Relaxed structures from a DFT study of the D513 Ni2Al3(11-20) / 7.4 F atoms per nm² / D513 Ni2Al3(11-20) junction

They can include metastable forms and reference structures, such as a clean host or a free molecule. Learned potentials proposed many of the starting structures, and made any amorphous part.

The stack (Al60F5Ni40), relaxed in r2SCAN under constraints:
105
Lattice="8.4747 0 0 2.8852 7.9684 0 0 0 34" pbc="T T F"
Al 6.545 0.737 6.5
Ni 0.538 1.246 6.5
Al 2.84 1.992 6.5
Ni 5.142 2.738 6.5
Al 7.609 3.247 6.5
Al 3.75 4.721 6.5
Ni 6.218 5.231 6.5
Al 8.52 5.976 6.5
Ni 10.822 6.722 6.5
Al 4.815 7.231 6.5
Al 0 0 8.503
Ni 2.302 0.746 8.503
Al 4.769 1.255 8.503
Al 9.385 2.729 8.503
Ni 3.378 3.239 8.503
Al 5.68 3.984 8.503
Ni 7.982 4.73 8.503
Al 1.975 5.239 8.503
Al 6.59 6.713 8.503
Ni 9.058 7.223 8.503
Al 6.539 0.715 10.469
Ni 0.521 1.248 10.505
Al 2.866 1.991 10.476
Al 7.611 3.277 10.475
Al 3.792 4.726 10.48
Ni 6.209 5.235 10.541
Al 8.458 6.035 10.496
Ni 10.808 6.703 10.487
Al 4.835 7.241 10.502
Ni 5.188 2.743 10.57
Al 1.866 5.143 12.246
Al 9.423 2.668 12.426
Ni 2.358 0.756 12.479
Al 4.725 1.242 12.484
Ni 3.348 3.246 12.536
Al 6.638 6.713 12.521
Ni 9.077 7.235 12.537
Al 2.924 7.925 12.477
Ni 7.063 1.985 12.642
Al 5.627 4.06 12.587
Ni 7.981 4.67 12.593
F 3.542 6.389 13.553
Al 2.914 2.054 14.542
Al 4.93 7.266 14.479
Al 6.389 0.55 14.59
Ni 5.25 2.686 14.627
Al 7.632 3.329 14.619
Al 8.615 5.966 14.619
Al 3.832 4.631 14.657
Ni 6.214 5.271 14.736
F 2.005 5.167 14.81
F 0.494 0.134 15.158
F 1.141 2.404 15.151
F 2.847 0.546 15.57
Al 5.939 3.835 16.735
Ni 8.133 4.673 16.708
Al 4.992 1.331 16.753
Ni 3.615 3.322 16.752
Al 2.062 5.231 16.779
Ni 4.477 5.774 16.801
Al 6.732 6.603 16.76
Ni 9.057 7.237 16.756
Al 2.938 7.882 16.857
Al 1.152 2.794 16.984
Ni 0.652 1.226 18.732
Al 2.968 1.932 18.665
Ni 6.339 5.204 18.732
Al 4.926 7.221 18.737
Al 6.746 0.706 18.801
Ni 5.276 2.641 18.772
Al 7.703 3.2 18.786
Al 3.88 4.622 18.847
Al 8.698 5.833 18.756
Ni 2.508 6.636 18.755
Ni 7.321 7.897 18.781
Ni 2.478 0.681 20.687
Ni 9.16 7.168 20.723
Al 4.917 1.229 20.824
Al 1.049 2.665 20.754
Ni 3.502 3.178 20.756
Al 5.812 3.926 20.77
Ni 8.114 4.662 20.765
Al 2.096 5.175 20.78
Al 6.704 6.615 20.809
Al 3.032 7.912 20.766
Al 6.681 0.677 22.759
Ni 0.674 1.186 22.759
Al 2.975 1.932 22.759
Ni 5.277 2.678 22.759
Al 7.745 3.187 22.759
Al 3.886 4.661 22.759
Ni 6.354 5.171 22.759
Al 8.655 5.916 22.759
Ni 2.482 6.662 22.759
Al 4.95 7.171 22.759
Ni 2.437 0.686 24.762
Al 4.905 1.195 24.762
Al 1.046 2.669 24.762
Ni 3.514 3.179 24.762
Al 5.815 3.924 24.762
Ni 8.117 4.67 24.762
Al 2.11 5.179 24.762
Al 6.726 6.654 24.762
Ni 9.194 7.163 24.762
Al 3.021 7.909 24.762

The stack (Al60F5Ni40), relaxed in r2SCAN under constraints:
105
Lattice="8.4747 0 0 2.8852 7.9684 0 0 0 34" pbc="T T F"
Al 6.545 0.737 6.5
Ni 0.538 1.246 6.5
Al 2.84 1.992 6.5
Ni 5.142 2.738 6.5
Al 7.609 3.247 6.5
Al 3.75 4.721 6.5
Ni 6.218 5.231 6.5
Al 8.52 5.976 6.5
Ni 10.822 6.722 6.5
Al 4.815 7.231 6.5
Al 0 0 8.503
Ni 2.302 0.746 8.503
Al 4.769 1.255 8.503
Al 9.385 2.729 8.503
Ni 3.378 3.239 8.503
Al 5.68 3.984 8.503
Ni 7.982 4.73 8.503
Al 1.975 5.239 8.503
Al 6.59 6.713 8.503
Ni 9.058 7.223 8.503
Al 6.534 0.703 10.44
Al 2.825 2.007 10.499
Ni 5.184 2.748 10.536
Al 7.637 3.285 10.453
Al 3.755 4.721 10.489
Ni 6.213 5.233 10.498
Al 8.528 5.968 10.489
Ni 10.826 6.722 10.511
Al 4.802 7.238 10.497
Ni 0.5 1.25 10.575
Al 4.715 1.275 12.413
Al 1.983 5.274 12.426
Al 6.63 6.67 12.406
Ni 2.342 0.71 12.519
Ni 7.037 2.018 12.481
Al 9.411 2.667 12.549
Ni 3.34 3.271 12.541
Al 5.613 4.079 12.538
Ni 7.989 4.684 12.533
Ni 9.024 7.257 12.51
Al 2.889 7.956 12.589
Al 4.713 7.118 14.255
Ni 4.189 0.007 14.427
Al 6.536 0.614 14.503
Al 2.845 2.026 14.488
Ni 5.221 2.614 14.509
Al 7.582 3.322 14.495
Ni 9.879 4.083 14.5
Ni 10.717 6.557 14.511
Al 3.804 4.651 14.572
Ni 6.185 5.269 14.62
Al 8.445 6.008 14.563
F 4.337 7.798 15.856
F 8.323 1.632 16.208
F 2.449 1.919 16.295
Al 4.826 1.319 16.625
Al 5.764 3.8 16.587
Ni 8.052 4.755 16.615
Al 2.011 5.316 16.638
Al 6.676 6.73 16.577
Al 9.491 2.923 16.657
Ni 9.03 7.225 16.719
Al 11.25 7.856 16.705
F 5.163 6.25 17.483
F 1.044 0.661 17.946
Ni 4.222 0.185 18.708
Ni 5.19 2.658 18.668
Al 7.43 3.464 18.708
Ni 9.785 4.04 18.689
Al 3.738 4.587 18.825
Al 8.359 6.046 18.783
Ni 10.765 6.505 18.754
Al 6.55 0.597 18.875
Al 4.79 7.341 18.895
Al 2.835 2.145 18.969
Ni 6.997 2.119 20.712
Al 8.353 0.082 20.799
Ni 2.391 0.634 20.818
Al 4.712 1.356 20.789
Al 9.406 2.613 20.771
Al 5.565 4.096 20.768
Ni 8.023 4.603 20.755
Al 10.312 5.336 20.788
Ni 4.152 6.089 20.752
Al 6.67 6.623 20.783
Ni 4.125 0.118 22.772
Al 6.593 0.628 22.772
Al 2.734 2.102 22.772
Ni 5.202 2.611 22.772
Al 7.503 3.357 22.772
Ni 9.805 4.103 22.772
Al 3.798 4.612 22.772
Al 8.414 6.086 22.772
Ni 2.407 6.595 22.772
Al 4.709 7.341 22.772
Al 8.369 0.11 24.775
Ni 2.362 0.619 24.775
Al 4.663 1.365 24.775
Ni 6.965 2.11 24.775
Al 0.958 2.62 24.775
Al 5.574 4.094 24.775
Ni 8.042 4.603 24.775
Al 10.343 5.349 24.775
Ni 4.171 6.095 24.775
Al 6.638 6.604 24.775

The stack (Al60F5Ni40), relaxed in r2SCAN under constraints:
105
Lattice="8.4747 0 0 2.8852 7.9684 0 0 0 34" pbc="T T F"
Al 6.545 0.737 6.5
Ni 0.538 1.246 6.5
Al 2.84 1.992 6.5
Ni 5.142 2.738 6.5
Al 7.609 3.247 6.5
Al 3.75 4.721 6.5
Ni 6.218 5.231 6.5
Al 8.52 5.976 6.5
Ni 10.822 6.722 6.5
Al 4.815 7.231 6.5
Al 0 0 8.503
Ni 2.302 0.746 8.503
Al 4.769 1.255 8.503
Al 9.385 2.729 8.503
Ni 3.378 3.239 8.503
Al 5.68 3.984 8.503
Ni 7.982 4.73 8.503
Al 1.975 5.239 8.503
Al 6.59 6.713 8.503
Ni 9.058 7.223 8.503
Al 6.524 0.704 10.434
Al 7.611 3.293 10.427
Ni 0.511 1.263 10.516
Al 2.869 1.956 10.47
Al 3.755 4.697 10.489
Ni 6.196 5.235 10.519
Al 8.469 6.025 10.506
Ni 10.825 6.72 10.526
Al 4.807 7.234 10.531
Ni 5.188 2.727 10.557
Al 0.992 2.739 12.412
Al 1.929 5.209 12.351
Al 0.018 0.047 12.492
Ni 2.409 0.748 12.547
Al 4.776 1.258 12.513
Ni 7.103 2.015 12.455
Ni 3.347 3.143 12.479
Ni 7.956 4.666 12.521
Al 6.534 6.668 12.5
Ni 9.037 7.284 12.522
Al 5.609 4.028 12.565
F 3.079 5.637 13.717
F 3.154 7.875 14.335
Al 8.524 5.98 14.452
Al 6.568 0.727 14.644
Al 3.1 2.005 14.638
Al 7.405 3.216 14.553
Ni 6.276 5.334 14.632
Ni 7.21 7.876 14.638
Al 4.062 4.441 14.681
Al 4.9 7.333 14.71
F 9.166 2.945 15.008
F 9.871 5.218 15.267
Ni 2.467 0.629 16.7
Al 1.062 2.505 16.734
Ni 3.537 3.28 16.744
Al 5.95 3.924 16.685
Ni 4.524 5.903 16.73
Al 4.784 1.267 16.756
Ni 7.125 1.83 16.845
Al 6.858 6.578 16.755
Ni 9.149 7.412 16.811
Al 3.021 7.891 16.775
Al 2.152 5.271 16.887
F 9.155 4.203 17.292
Al 2.927 1.965 18.746
Ni 5.25 2.705 18.715
Ni 0.556 1.236 18.756
Al 3.848 4.675 18.847
Ni 6.247 5.219 18.758
Al 8.497 6.102 18.78
Ni 10.885 6.691 18.767
Al 4.929 7.252 18.796
Al 6.59 0.691 18.902
Al 7.627 3.227 18.861
Ni 8.04 4.72 20.73
Ni 2.357 0.74 20.763
Al 4.81 1.238 20.798
Al 9.443 2.713 20.777
Ni 3.43 3.211 20.77
Al 5.727 3.965 20.791
Al 2.021 5.221 20.76
Al 6.623 6.69 20.808
Ni 9.103 7.211 20.815
Al 2.956 7.929 20.789
Al 6.594 0.717 22.779
Ni 0.587 1.226 22.779
Al 2.889 1.972 22.779
Ni 5.191 2.718 22.779
Al 7.658 3.227 22.779
Al 3.799 4.701 22.779
Ni 6.267 5.21 22.779
Al 8.569 5.956 22.779
Ni 10.87 6.702 22.779
Al 4.863 7.211 22.779
Ni 2.351 0.726 24.782
Al 4.818 1.235 24.782
Al 9.434 2.709 24.782
Ni 3.427 3.218 24.782
Al 5.729 3.964 24.782
Ni 8.03 4.71 24.782
Al 2.023 5.219 24.782
Al 6.639 6.693 24.782
Ni 9.107 7.203 24.782
Al 2.934 7.948 24.782

The stack (Al60F5Ni40), relaxed in r2SCAN under constraints:
105
Lattice="8.4747 0 0 2.8852 7.9684 0 0 0 34" pbc="T T F"
Al 6.545 0.737 6.5
Ni 0.538 1.246 6.5
Al 2.84 1.992 6.5
Ni 5.142 2.738 6.5
Al 7.609 3.247 6.5
Al 3.75 4.721 6.5
Ni 6.218 5.231 6.5
Al 8.52 5.976 6.5
Ni 10.822 6.722 6.5
Al 4.815 7.231 6.5
Al 0 0 8.503
Ni 2.302 0.746 8.503
Al 4.769 1.255 8.503
Al 9.385 2.729 8.503
Ni 3.378 3.239 8.503
Al 5.68 3.984 8.503
Ni 7.982 4.73 8.503
Al 1.975 5.239 8.503
Al 6.59 6.713 8.503
Ni 9.058 7.223 8.503
Al 7.599 3.277 10.438
Al 6.532 0.688 10.469
Ni 0.504 1.246 10.498
Al 2.863 2.014 10.496
Al 3.781 4.71 10.499
Ni 6.21 5.24 10.498
Al 8.522 5.975 10.489
Ni 10.852 6.707 10.542
Al 4.815 7.249 10.481
Ni 5.179 2.727 10.553
Al 9.382 2.727 12.338
Ni 2.314 0.801 12.426
Al 1.939 5.213 12.39
Al 6.562 6.722 12.438
Al 4.712 1.217 12.498
Ni 7.038 1.963 12.546
Al 5.665 4.001 12.543
Ni 7.983 4.727 12.486
Ni 9.084 7.214 12.551
Al 2.959 7.951 12.576
Ni 3.338 3.27 12.707
F 5.149 5.797 13.47
Ni 0.562 1.495 14.458
Al 7.505 3.368 14.536
Al 6.627 0.557 14.568
Al 2.999 1.264 14.649
Ni 5.156 2.56 14.575
Al 1.771 3.658 14.623
Al 8.75 5.916 14.578
Al 4.114 4.805 14.665
F 3.431 6.435 15.126
F 6.389 7.517 15.128
F 5.472 5.416 15.803
Al 3.086 7.725 16.439
Ni 7.349 1.793 16.547
Ni 3.468 3.1 16.47
Ni 8.234 4.527 16.594
Al 4.971 1.227 16.709
Al 5.871 3.8 16.702
Al 6.775 6.54 16.661
Ni 9.169 7.143 16.72
Al 1.149 2.399 16.771
Al 2.06 5.017 16.906
F 4.872 7.393 16.881
Al 2.963 1.896 18.626
Al 6.764 0.607 18.73
Ni 5.287 2.578 18.691
Al 7.791 3.16 18.699
Al 3.954 4.572 18.715
Ni 6.411 5.154 18.719
Al 8.721 5.76 18.701
Ni 2.522 6.579 18.652
Ni 7.341 7.8 18.725
Ni 0.615 1.131 18.752
Al 4.915 7.081 18.774
Ni 2.504 0.609 20.639
Al 1.078 2.591 20.707
Ni 3.53 3.112 20.692
Al 5.843 3.847 20.7
Ni 8.148 4.574 20.711
Al 2.139 5.101 20.698
Ni 9.193 7.089 20.664
Al 3.039 7.826 20.717
Al 4.943 1.157 20.755
Al 6.759 6.549 20.775
Al 6.712 0.598 22.699
Ni 0.705 1.107 22.699
Al 3.006 1.853 22.699
Ni 5.308 2.599 22.699
Al 7.776 3.108 22.699
Al 3.917 4.582 22.699
Ni 6.385 5.092 22.699
Al 8.686 5.837 22.699
Ni 2.513 6.583 22.699
Al 4.981 7.092 22.699
Ni 2.468 0.607 24.701
Al 4.936 1.116 24.701
Al 1.077 2.59 24.701
Ni 3.545 3.1 24.701
Al 5.846 3.845 24.701
Ni 8.148 4.591 24.701
Al 2.141 5.1 24.701
Al 6.757 6.574 24.701
Ni 9.225 7.084 24.701
Al 3.052 7.829 24.701

The stack (Al57F5Ni38), relaxed in r2SCAN under constraints:
100
Lattice="8.4747 0 0 2.8852 7.9684 0 0 0 34" pbc="T T F"
Al 6.545 0.737 6.5
Ni 0.538 1.246 6.5
Al 2.84 1.992 6.5
Ni 5.142 2.738 6.5
Al 7.609 3.247 6.5
Al 3.75 4.721 6.5
Ni 6.218 5.231 6.5
Al 8.52 5.976 6.5
Ni 10.822 6.722 6.5
Al 4.815 7.231 6.5
Al 0 0 8.503
Ni 2.302 0.746 8.503
Al 4.769 1.255 8.503
Al 9.385 2.729 8.503
Ni 3.378 3.239 8.503
Al 5.68 3.984 8.503
Ni 7.982 4.73 8.503
Al 1.975 5.239 8.503
Al 6.59 6.713 8.503
Ni 9.058 7.223 8.503
Al 6.538 0.686 10.443
Ni 0.499 1.27 10.521
Al 2.84 2.02 10.49
Ni 5.174 2.712 10.528
Al 7.635 3.306 10.45
Al 3.801 4.725 10.479
Ni 6.207 5.25 10.545
Al 8.489 6.005 10.512
Ni 10.839 6.7 10.511
Al 4.817 7.264 10.478
Ni 2.31 0.794 12.442
Ni 7.083 1.962 12.436
Al 1.946 5.195 12.354
Al 4.704 1.163 12.481
Al 9.44 2.771 12.477
Ni 3.408 3.307 12.542
Al 5.709 3.946 12.511
Al 2.991 7.882 12.522
Ni 7.979 4.786 12.599
Al 6.374 6.669 12.568
Ni 9.097 7.177 12.578
F 5.114 5.847 13.909
Al 6.752 0.601 14.375
Ni 0.515 1.369 14.409
Al 2.865 1.886 14.44
Ni 5.262 2.548 14.505
Al 7.602 3.311 14.479
Al 3.894 4.6 14.58
Al 8.408 6.033 14.599
F 2.956 5.982 15.27
F 7.316 7.179 15.479
F 9.066 5.533 16.215
Al 3.211 7.562 16.22
F 4.939 7.043 16.297
Al 4.864 0.793 16.416
Ni 7.345 1.656 16.412
Ni 3.666 2.895 16.406
Al 1.271 2.355 16.459
Al 5.937 3.78 16.539
Al 8.81 5.703 18.12
Al 5.113 6.89 18.155
Al 3.942 4.401 18.335
Al 6.803 0.34 18.397
Ni 0.684 0.937 18.384
Al 3.012 1.689 18.357
Ni 5.369 2.316 18.377
Al 7.798 2.936 18.489
Ni 6.539 4.979 18.489
Ni 2.695 6.458 18.511
Ni 7.374 7.663 18.606
Ni 2.563 0.417 20.345
Ni 8.264 4.412 20.345
Al 1.17 2.409 20.408
Ni 3.615 2.921 20.388
Al 5.903 3.673 20.393
Al 2.228 4.919 20.365
Ni 9.272 6.882 20.356
Al 3.127 7.681 20.438
Al 5.038 0.976 20.499
Al 6.813 6.36 20.498
Al 6.794 0.417 22.397
Ni 0.787 0.926 22.397
Al 3.089 1.672 22.397
Ni 5.391 2.418 22.397
Al 7.858 2.927 22.397
Al 3.999 4.401 22.397
Ni 6.467 4.911 22.397
Al 8.769 5.656 22.397
Ni 2.596 6.402 22.397
Al 5.064 6.911 22.397
Ni 2.551 0.426 24.4
Al 5.018 0.935 24.4
Al 1.159 2.409 24.4
Ni 3.627 2.919 24.4
Al 5.929 3.664 24.4
Ni 8.231 4.41 24.4
Al 2.224 4.919 24.4
Al 6.839 6.393 24.4
Ni 9.307 6.903 24.4
Al 3.134 7.648 24.4

The stack (Al63F5Ni42), relaxed in r2SCAN under constraints:
110
Lattice="8.4747 0 0 2.8852 7.9684 0 0 0 34" pbc="T T F"
Al 6.545 0.737 6.5
Ni 0.538 1.246 6.5
Al 2.84 1.992 6.5
Ni 5.142 2.738 6.5
Al 7.609 3.247 6.5
Al 3.75 4.721 6.5
Ni 6.218 5.231 6.5
Al 8.52 5.976 6.5
Ni 10.822 6.722 6.5
Al 4.815 7.231 6.5
Al 0 0 8.503
Ni 2.302 0.746 8.503
Al 4.769 1.255 8.503
Al 9.385 2.729 8.503
Ni 3.378 3.239 8.503
Al 5.68 3.984 8.503
Ni 7.982 4.73 8.503
Al 1.975 5.239 8.503
Al 6.59 6.713 8.503
Ni 9.058 7.223 8.503
Al 6.566 0.698 10.347
Al 7.627 3.318 10.44
Ni 0.517 1.247 10.541
Al 2.812 2.014 10.47
Ni 5.168 2.754 10.494
Ni 6.196 5.244 10.527
Ni 10.834 6.711 10.534
Al 4.819 7.25 10.51
Al 3.741 4.729 10.552
Al 8.515 5.965 10.556
Al 4.731 1.227 12.284
Ni 7.064 1.91 12.255
Al 9.405 2.744 12.471
Ni 3.326 3.217 12.487
Al 6.544 6.709 12.503
Ni 9.133 7.338 12.5
Ni 2.396 0.828 12.609
Al 5.637 3.933 12.611
Ni 7.92 4.648 12.617
Al 1.936 5.238 12.587
Al 3.008 7.909 12.593
Al 3.842 4.712 14.442
Al 6.603 0.707 14.458
Ni 6.159 5.383 14.488
Al 8.42 6.157 14.465
Al 4.731 7.393 14.579
Ni 10.785 6.634 14.692
Al 3.275 1.629 14.798
F 5.11 1.541 15.095
F 7.702 1.996 15.059
Al 7.464 3.726 15.332
F 3.3 3.267 15.48
F 9.204 3.838 15.792
Ni 4.308 5.956 16.509
Al 6.669 6.571 16.515
Al 10.305 5.158 16.606
Ni 9.045 7.212 16.564
Ni 2.32 0.5 16.743
Al 2.894 7.925 16.673
F 6.85 3.185 16.927
Al 6.627 0.546 18.547
Al 3.752 4.683 18.513
Ni 7.185 7.855 18.502
Ni 8.946 1.355 18.6
Al 2.886 1.908 18.552
Al 7.543 3.38 18.61
Ni 6.063 5.405 18.611
Al 8.531 5.853 18.607
Ni 1.485 3.879 18.671
Al 4.681 7.301 18.701
Al 4.659 1.355 20.534
Ni 7.122 1.868 20.509
Ni 3.272 3.36 20.533
Al 5.716 3.878 20.533
Al 0.972 2.58 20.608
Al 10.33 5.348 20.601
Ni 4.306 5.854 20.609
Al 6.628 6.615 20.567
Ni 8.915 7.342 20.582
Al 2.9 7.849 20.613
Al 7.485 3.349 22.549
Al 6.568 0.641 22.565
Ni 8.876 1.363 22.585
Al 2.891 1.879 22.56
Ni 1.487 3.861 22.579
Al 3.796 4.584 22.576
Ni 6.09 5.345 22.566
Al 8.546 5.861 22.58
Al 4.704 7.34 22.583
Ni 7.16 7.853 22.576
Al 4.653 1.358 24.57
Ni 7.121 1.867 24.57
Al 0.948 2.613 24.57
Ni 3.25 3.359 24.57
Al 5.718 3.868 24.57
Al 10.333 5.342 24.57
Ni 4.326 5.852 24.57
Al 6.628 6.597 24.57
Ni 8.93 7.343 24.57
Al 2.923 7.852 24.57
Al 6.583 0.621 26.572
Ni 8.885 1.367 26.572
Al 2.878 1.876 26.572
Al 7.493 3.35 26.572
Ni 1.486 3.86 26.572
Al 3.788 4.605 26.572
Ni 6.09 5.351 26.572
Al 8.558 5.86 26.572
Al 4.699 7.335 26.572
Ni 7.166 7.844 26.572

One of the parted halves (Al30F5Ni19), relaxed in r2SCAN with the first 20 atoms held:
54
Lattice="8.4747 0 0 2.8852 7.9684 0 0 0 34" pbc="T T F"
Al 6.545 0.737 6.5
Ni 0.538 1.246 6.5
Al 2.84 1.992 6.5
Ni 5.142 2.738 6.5
Al 7.609 3.247 6.5
Al 3.75 4.721 6.5
Ni 6.218 5.231 6.5
Al 8.52 5.976 6.5
Ni 10.822 6.722 6.5
Al 4.815 7.231 6.5
Al 0 0 8.503
Ni 2.302 0.746 8.503
Al 4.769 1.255 8.503
Al 9.385 2.729 8.503
Ni 3.378 3.239 8.503
Al 5.68 3.984 8.503
Ni 7.982 4.73 8.503
Al 1.975 5.239 8.503
Al 6.59 6.713 8.503
Ni 9.058 7.223 8.503
Al 4.77 7.239 10.436
Al 6.519 0.688 10.457
Al 2.847 1.994 10.524
Al 7.631 3.29 10.456
Al 3.765 4.709 10.482
Ni 6.204 5.241 10.478
Al 8.546 5.952 10.47
Ni 10.838 6.705 10.519
Ni 0.502 1.253 10.57
Ni 5.171 2.739 10.576
Al 6.624 6.758 12.244
Ni 7.112 1.965 12.437
Al 1.936 5.222 12.42
Ni 2.317 0.666 12.521
Al 4.713 1.208 12.522
Al 9.448 2.786 12.505
Al 5.735 4.06 12.543
Ni 7.982 4.786 12.549
Ni 3.4 3.332 12.582
Ni 9.046 7.205 12.556
Al 2.899 7.864 12.557
Ni 0.551 1.327 14.331
Ni 5.28 2.585 14.297
Al 6.727 0.694 14.634
Al 7.599 3.235 14.623
Al 8.092 6.159 14.593
Al 4.984 7.559 14.634
Al 2.701 2.219 14.662
Al 3.994 4.438 14.66
F 4.178 6.063 15.326
F 6.543 6.861 15.303
F 2.698 3.832 15.731
F 8.051 4.711 15.669
F 9.072 7.225 15.68

One of the parted halves (Al24Ni17), relaxed in r2SCAN with the first 20 atoms held:
41
Lattice="8.4747 0 0 2.8852 7.9684 0 0 0 34" pbc="T T F"
Al 6.545 0.737 6.5
Ni 0.538 1.246 6.5
Al 2.84 1.992 6.5
Ni 5.142 2.738 6.5
Al 7.609 3.247 6.5
Al 3.75 4.721 6.5
Ni 6.218 5.231 6.5
Al 8.52 5.976 6.5
Ni 10.822 6.722 6.5
Al 4.815 7.231 6.5
Al 0 0 8.503
Ni 2.302 0.746 8.503
Al 4.769 1.255 8.503
Al 9.385 2.729 8.503
Ni 3.378 3.239 8.503
Al 5.68 3.984 8.503
Ni 7.982 4.73 8.503
Al 1.975 5.239 8.503
Al 6.59 6.713 8.503
Ni 9.058 7.223 8.503
Al 6.528 0.697 10.442
Al 7.626 3.288 10.442
Ni 0.505 1.252 10.501
Al 2.84 1.993 10.47
Ni 5.174 2.733 10.501
Al 3.758 4.714 10.534
Ni 6.189 5.245 10.498
Al 8.52 5.977 10.505
Ni 10.849 6.709 10.497
Al 4.806 7.239 10.534
Ni 2.368 0.781 12.412
Ni 7.076 1.992 12.355
Ni 3.308 3.205 12.412
Ni 7.933 4.693 12.443
Ni 9.103 7.261 12.444
Al 1.924 5.208 12.476
Al 6.638 6.747 12.476
Al 0.059 0.005 12.574
Al 4.756 1.265 12.602
Al 9.396 2.721 12.602
Al 5.617 3.98 12.574

One of the parted halves (Al36F5Ni23), relaxed in r2SCAN with the first 20 atoms held:
64
Lattice="8.4747 0 0 2.8852 7.9684 0 0 0 34" pbc="T T F"
Al 6.657 0.72 22.746
Ni 0.65 1.229 22.746
Al 2.952 1.975 22.746
Ni 5.253 2.721 22.746
Al 7.721 3.23 22.746
Al 3.862 4.704 22.746
Ni 6.33 5.213 22.746
Al 8.632 5.959 22.746
Ni 2.459 6.705 22.746
Al 4.926 7.214 22.746
Ni 2.413 0.728 24.749
Al 4.881 1.238 24.749
Al 1.022 2.712 24.749
Ni 3.49 3.221 24.749
Al 5.792 3.967 24.749
Ni 8.093 4.713 24.749
Al 2.086 5.222 24.749
Al 6.702 6.696 24.749
Ni 9.17 7.205 24.749
Al 2.997 7.951 24.749
F 3.022 3.245 13.294
F 8.089 4.662 13.598
F 8.911 7.259 13.651
F 4.522 5.871 13.844
F 2.076 5.372 14.111
Al 3.62 4.463 14.504
Al 2.895 1.892 14.61
Al 6.629 0.689 14.71
Al 7.604 3.225 14.679
Al 8.91 5.815 14.73
Ni 0.529 1.239 14.856
Al 4.88 7.365 14.894
Ni 5.287 2.604 14.99
Al 1.116 2.667 16.645
Ni 3.492 3.342 16.601
Al 4.791 1.221 16.748
Al 5.79 4.097 16.688
Ni 8.133 4.689 16.722
Al 6.717 6.656 16.666
Al 2.961 7.873 16.694
Ni 7.212 1.987 16.836
Ni 9.114 7.202 16.794
Al 2.027 5.149 17.007
Al 2.882 2.045 18.644
Ni 0.59 1.238 18.707
Ni 5.244 2.697 18.659
Ni 6.343 5.286 18.722
Al 4.871 7.231 18.749
Al 6.685 0.709 18.813
Al 7.756 3.292 18.784
Al 3.919 4.702 18.784
Al 8.655 5.907 18.794
Ni 2.49 6.698 18.751
Ni 7.224 7.922 18.782
Ni 2.447 0.736 20.677
Al 1.031 2.706 20.748
Ni 3.482 3.229 20.739
Al 5.789 3.961 20.73
Al 2.092 5.225 20.747
Ni 9.138 7.222 20.737
Al 4.882 1.285 20.792
Ni 8.096 4.691 20.77
Al 6.684 6.66 20.813
Al 3 7.964 20.763

One of the parted halves (Al30F3Ni19), relaxed in r2SCAN with the first 20 atoms held:
52
Lattice="8.4747 0 0 2.8852 7.9684 0 0 0 34" pbc="T T F"
Al 6.545 0.737 6.5
Ni 0.538 1.246 6.5
Al 2.84 1.992 6.5
Ni 5.142 2.738 6.5
Al 7.609 3.247 6.5
Al 3.75 4.721 6.5
Ni 6.218 5.231 6.5
Al 8.52 5.976 6.5
Ni 10.822 6.722 6.5
Al 4.815 7.231 6.5
Al 0 0 8.503
Ni 2.302 0.746 8.503
Al 4.769 1.255 8.503
Al 9.385 2.729 8.503
Ni 3.378 3.239 8.503
Al 5.68 3.984 8.503
Ni 7.982 4.73 8.503
Al 1.975 5.239 8.503
Al 6.59 6.713 8.503
Ni 9.058 7.223 8.503
Al 4.766 7.243 10.449
Al 6.516 0.69 10.466
Al 2.846 1.984 10.517
Al 7.629 3.287 10.458
Al 3.76 4.712 10.488
Ni 6.213 5.242 10.467
Al 8.549 5.952 10.476
Ni 10.832 6.709 10.522
Ni 0.499 1.257 10.566
Ni 5.176 2.73 10.55
Al 6.605 6.754 12.25
Ni 2.324 0.697 12.528
Ni 7.1 1.986 12.461
Al 9.454 2.785 12.516
Ni 3.387 3.309 12.517
Al 5.733 4.063 12.515
Ni 7.993 4.781 12.546
Al 1.952 5.242 12.469
Al 4.72 1.223 12.556
Ni 9.026 7.209 12.554
Al 2.886 7.88 12.565
Ni 5.234 2.666 14.342
Ni 0.591 1.316 14.357
Al 4.006 4.718 14.441
Al 4.827 7.257 14.524
Al 6.706 0.74 14.634
Al 2.846 2.105 14.564
Al 7.635 3.251 14.617
Al 8.044 6.199 14.612
F 6.507 6.874 15.31
F 8.048 4.733 15.667
F 9.047 7.272 15.673

One of the parted halves (Al30F2Ni21), relaxed in r2SCAN with the first 20 atoms held:
53
Lattice="8.4747 0 0 2.8852 7.9684 0 0 0 34" pbc="T T F"
Al 6.657 0.72 22.746
Ni 0.65 1.229 22.746
Al 2.952 1.975 22.746
Ni 5.253 2.721 22.746
Al 7.721 3.23 22.746
Al 3.862 4.704 22.746
Ni 6.33 5.213 22.746
Al 8.632 5.959 22.746
Ni 2.459 6.705 22.746
Al 4.926 7.214 22.746
Ni 2.413 0.728 24.749
Al 4.881 1.238 24.749
Al 1.022 2.712 24.749
Ni 3.49 3.221 24.749
Al 5.792 3.967 24.749
Ni 8.093 4.713 24.749
Al 2.086 5.222 24.749
Al 6.702 6.696 24.749
Ni 9.17 7.205 24.749
Al 2.997 7.951 24.749
F 2.836 6.446 15.432
F 5.043 7.383 16.081
Al 2.023 5.272 16.635
Al 3.191 7.828 16.599
Al 4.909 1.341 16.679
Al 1.091 2.764 16.743
Al 5.818 3.901 16.68
Al 6.634 6.696 16.736
Ni 3.462 3.267 16.804
Ni 8.055 4.706 16.762
Ni 7.33 1.869 16.857
Ni 8.988 7.295 16.906
Al 2.901 1.946 18.637
Ni 0.614 1.211 18.7
Al 3.841 4.694 18.663
Ni 6.312 5.3 18.742
Al 8.698 5.867 18.739
Ni 2.494 6.723 18.676
Al 6.671 0.703 18.815
Ni 5.248 2.679 18.752
Al 7.707 3.272 18.78
Al 4.846 7.173 18.936
Ni 7.203 7.911 18.853
Ni 2.439 0.736 20.716
Al 1.033 2.711 20.728
Ni 3.476 3.228 20.709
Al 5.771 3.988 20.732
Ni 8.107 4.693 20.748
Al 2.112 5.235 20.736
Ni 9.144 7.203 20.717
Al 0.084 0.014 20.762
Al 4.892 1.285 20.816
Al 6.711 6.656 20.847
